Relaxed crystal structures

Sc2Al3 (Fdd2), relaxed in r2SCAN:
{"group": "Fdd2", "cell": {"a": 9.69, "b": 14.088, "c": 5.626}, "sites": [["Sc", "16b", 0.0688, 0.1968, 0], ["Al", "8a", 0, 0, 0.1468], ["Al", "16b", 0.0678, 0.1159, 0.5071]]}

Sc2CdN (Cmcm), relaxed in r2SCAN:
{"group": "Cmcm", "cell": {"a": 3.196, "b": 17.999, "c": 4.593}, "sites": [["Sc", "4c", 0, 0.118, 0.25], ["Sc", "4c", 0, 0.2876, 0.25], ["Cd", "4c", 0, 0.456, 0.25], ["N", "4c", 0, 0.7032, 0.25]]}

La4Mg7Ge6 (C2/m), relaxed in PBEsol:
{"group": "C2/m", "cell": {"a": 16.715, "b": 4.447, "c": 12.547, "beta": 122.19}, "sites": [["La", "4i", 0.1286, 0, 0.3386], ["La", "4i", 0.2332, 0, 0.1116], ["Mg", "2a", 0, 0, 0], ["Mg", "4i", 0.1888, 0, 0.6546], ["Mg", "4i", 0.4396, 0, 0.1061], ["Mg", "4i", 0.461, 0, 0.3624], ["Ge", "4i", 0.108, 0, 0.8099], ["Ge", "4i", 0.3499, 0, 0.4739], ["Ge", "4i", 0.3805, 0, 0.8507]]}

YTh4 (Immm), relaxed in r2SCAN:
{"group": "Immm", "cell": {"a": 3.575, "b": 5.047, "c": 17.887}, "sites": [["Y", "2a", 0, 0, 0], ["Th", "4i", 0, 0, 0.1996], ["Th", "4i", 0, 0, 0.3975]]}

CaAuGe (Pnma), relaxed in r2SCAN:
{"group": "Pnma", "cell": {"a": 21.61, "b": 4.516, "c": 7.751}, "sites": [["Ca", "4c", 0.0008, 0.25, 0.2174], ["Ca", "4c", 0.1663, 0.25, 0.2923], ["Ca", "4c", 0.3328, 0.25, 0.2084], ["Au", "4c", 0.0942, 0.25, 0.9175], ["Au", "4c", 0.2383, 0.25, 0.9136], ["Au", "4c", 0.432, 0.25, 0.9172], ["Ge", "4c", 0.0693, 0.25, 0.5913], ["Ge", "4c", 0.2718, 0.25, 0.5836], ["Ge", "4c", 0.3962, 0.25, 0.5867]]}

CaAuGe (Pnma), relaxed in r2SCAN:
{"group": "Pnma", "cell": {"a": 7.252, "b": 4.477, "c": 7.769}, "sites": [["Ca", "4c", 0, 0.25, 0.2056], ["Au", "4c", 0.3008, 0.25, 0.9175], ["Ge", "4c", 0.1945, 0.25, 0.5903]]}
